Relaxed crystal structures

AgCdGaTe3 (Cm), relaxed in r2SCAN:
{"group": "Cm", "cell": {"a": 14.906, "b": 4.465, "c": 6.449, "beta": 115.67}, "sites": [["Ag", "2a", 0, 0, 0], ["Cd", "2a", 0.3274, 0, 0.3226], ["Ga", "2a", 0.6596, 0, 0.6388], ["Te", "2a", 0.1595, 0, 0.8814], ["Te", "2a", 0.501, 0, 0.2528], ["Te", "2a", 0.8248, 0, 0.5878]]}

AgCdGaTe3 (I-42d), relaxed in r2SCAN:
{"group": "I-42d", "cell": {"a": 6.421, "c": 37.437}, "sites": [["Cd", "4a", 0, 0, 0], ["Cd", "4b", 0, 0, 0.5], ["Ag", "8c", 0, 0, 0.1663], ["Ga", "8c", 0, 0, 0.3357], ["Te", "8d", 0.2623, 0.25, 0.125], ["Te", "16e", 0.2604, 0.7644, 0.0449]]}
